Relaxed crystal structures

TlRh5S8 (C2/m), relaxed in r2SCAN:
{"group": "C2/m", "cell": {"a": 18.188, "b": 3.494, "c": 8.613, "beta": 107.14}, "sites": [["Tl", "2a", 0, 0, 0], ["Rh", "2d", 0, 0.5, 0.5], ["Rh", "4i", 0.3421, 0.5, 0.5352], ["Rh", "4i", 0.2979, 0.5, 0.173], ["S", "4i", 0.0821, 0.5, 0.3256], ["S", "4i", 0.2623, 0, 0.3465], ["S", "4i", 0.4206, 0.5, 0.369], ["S", "4i", 0.175, 0.5, 0.9819]]}

CsRh5S8 (C2/m), relaxed in r2SCAN:
{"group": "C2/m", "cell": {"a": 18.174, "b": 3.527, "c": 8.685, "beta": 105.73}, "sites": [["Cs", "2a", 0, 0, 0], ["Rh", "2d", 0, 0.5, 0.5], ["Rh", "4i", 0.3401, 0.5, 0.5272], ["Rh", "4i", 0.2972, 0.5, 0.1711], ["S", "4i", 0.088, 0.5, 0.3378], ["S", "4i", 0.2619, 0, 0.3444], ["S", "4i", 0.4222, 0.5, 0.3651], ["S", "4i", 0.177, 0.5, 0.9838]]}

CsIr5S8 (C2/m), relaxed in r2SCAN:
{"group": "C2/m", "cell": {"a": 18.325, "b": 3.567, "c": 8.666, "beta": 106.29}, "sites": [["Cs", "2a", 0, 0, 0], ["Ir", "2d", 0, 0.5, 0.5], ["Ir", "4i", 0.3408, 0.5, 0.5335], ["Ir", "4i", 0.2986, 0.5, 0.1723], ["S", "4i", 0.0871, 0.5, 0.3357], ["S", "4i", 0.2632, 0, 0.3481], ["S", "4i", 0.4215, 0.5, 0.372], ["S", "4i", 0.1783, 0.5, 0.9824]]}

RbCo5S8 (C2/m), relaxed in r2SCAN:
{"group": "C2/m", "cell": {"a": 17.281, "b": 3.34, "c": 8.25, "beta": 106}, "sites": [["Rb", "2a", 0, 0, 0], ["Co", "2d", 0, 0.5, 0.5], ["Co", "4i", 0.34, 0.5, 0.5221], ["Co", "4i", 0.2959, 0.5, 0.1729], ["S", "4i", 0.0874, 0.5, 0.3393], ["S", "4i", 0.2603, 0, 0.3449], ["S", "4i", 0.4227, 0.5, 0.3629], ["S", "4i", 0.1768, 0.5, 0.982]]}

TlRh5S8 (P-1), relaxed in r2SCAN:
{"group": "P-1", "cell": {"a": 6.965, "b": 8.632, "c": 9.34, "alpha": 106.92, "beta": 100.73, "gamma": 90.02}, "sites": [["Tl", "2i", 0.2316, 0.4932, 0.9261], ["Rh", "1a", 0, 0, 0], ["Rh", "1d", 0.5, 0, 0], ["Rh", "2i", 0.1483, 0.6742, 0.5941], ["Rh", "2i", 0.1717, 0.0349, 0.6846], ["Rh", "2i", 0.3294, 0.9634, 0.3155], ["Rh", "2i", 0.3507, 0.3259, 0.4037], ["S", "2i", 0.0409, 0.8262, 0.1642], ["S", "2i", 0.0872, 0.4819, 0.3525], ["S", "2i", 0.1202, 0.1531, 0.476], ["S", "2i", 0.2101, 0.8701, 0.8403], ["S", "2i", 0.2901, 0.1289, 0.1602], ["S", "2i", 0.3823, 0.8462, 0.5241], ["S", "2i", 0.4105, 0.518, 0.6465], ["S", "2i", 0.459, 0.1741, 0.8362]]}

AuIn5S8 (F-43m), relaxed in r2SCAN:
{"group": "F-43m", "cell": {"a": 10.857}, "sites": [["Au", "4a", 0, 0, 0], ["In", "4c", 0.25, 0.25, 0.25], ["In", "16e", 0.6305, 0.6305, 0.6305], ["S", "16e", 0.3838, 0.3838, 0.3838], ["S", "16e", 0.8684, 0.8684, 0.8684]]}

AgIn5S8 (R-3m), no spin, relaxed in r2SCAN:
{"group": "R-3m", "cell": {"a": 7.759, "c": 18.558}, "sites": [["Ag", "3a", 0, 0, 0], ["In", "9d", 0.5, 0, 0.5], ["In", "6c", 0, 0, 0.3869], ["S", "6c", 0, 0, 0.2473], ["S", "18h", 0.155, 0.845, 0.0879]]}

AgBi5S8 (C2/m), relaxed in r2SCAN:
{"group": "C2/m", "cell": {"a": 13.399, "b": 4.036, "c": 14.442, "beta": 113.39}, "sites": [["Ag", "2d", 0, 0.5, 0.5], ["Bi", "2a", 0, 0, 0], ["Bi", "4i", 0.3387, 0, 0.1474], ["Bi", "4i", 0.2113, 0.5, 0.3669], ["S", "4i", -0.0135, 0, 0.1916], ["S", "4i", 0.1597, 0.5, 0.0658], ["S", "4i", 0.3378, 0, 0.331], ["S", "4i", 0.1291, 0, 0.4574]]}

CsRh5S8 (C2/m), no spin, relaxed in r2SCAN:
{"group": "C2/m", "cell": {"a": 18.212, "b": 3.527, "c": 9.216, "beta": 115.51}, "sites": [["Cs", "2a", 0, 0, 0], ["Rh", "2c", 0, 0, 0.5], ["Rh", "4i", 0.3341, 0, 0.5186], ["Rh", "4i", 0.2593, 0, 0.1681], ["S", "4i", 0.0212, 0.5, 0.3472], ["S", "4i", 0.3556, 0.5, 0.3546], ["S", "4i", 0.1916, 0, 0.3457], ["S", "4i", 0.3184, 0, 0.9885]]}

AuAl5S8 (F-43m), relaxed in r2SCANh:
{"group": "F-43m", "cell": {"a": 10.082}, "sites": [["Au", "4a", 0, 0, 0], ["Al", "4c", 0.25, 0.25, 0.25], ["Al", "16e", 0.6311, 0.6311, 0.6311], ["S", "16e", 0.3832, 0.3832, 0.3832], ["S", "16e", 0.8633, 0.8633, 0.8633]]}

RbRh5S8 (C2/m), relaxed in r2SCAN:
{"group": "C2/m", "cell": {"a": 18.148, "b": 3.513, "c": 8.642, "beta": 106.42}, "sites": [["Rb", "2a", 0, 0, 0], ["Rh", "2d", 0, 0.5, 0.5], ["Rh", "4i", 0.3411, 0.5, 0.5312], ["Rh", "4i", 0.2977, 0.5, 0.1719], ["S", "4i", 0.0851, 0.5, 0.331], ["S", "4i", 0.2622, 0, 0.3457], ["S", "4i", 0.4215, 0.5, 0.3666], ["S", "4i", 0.1758, 0.5, 0.983]]}
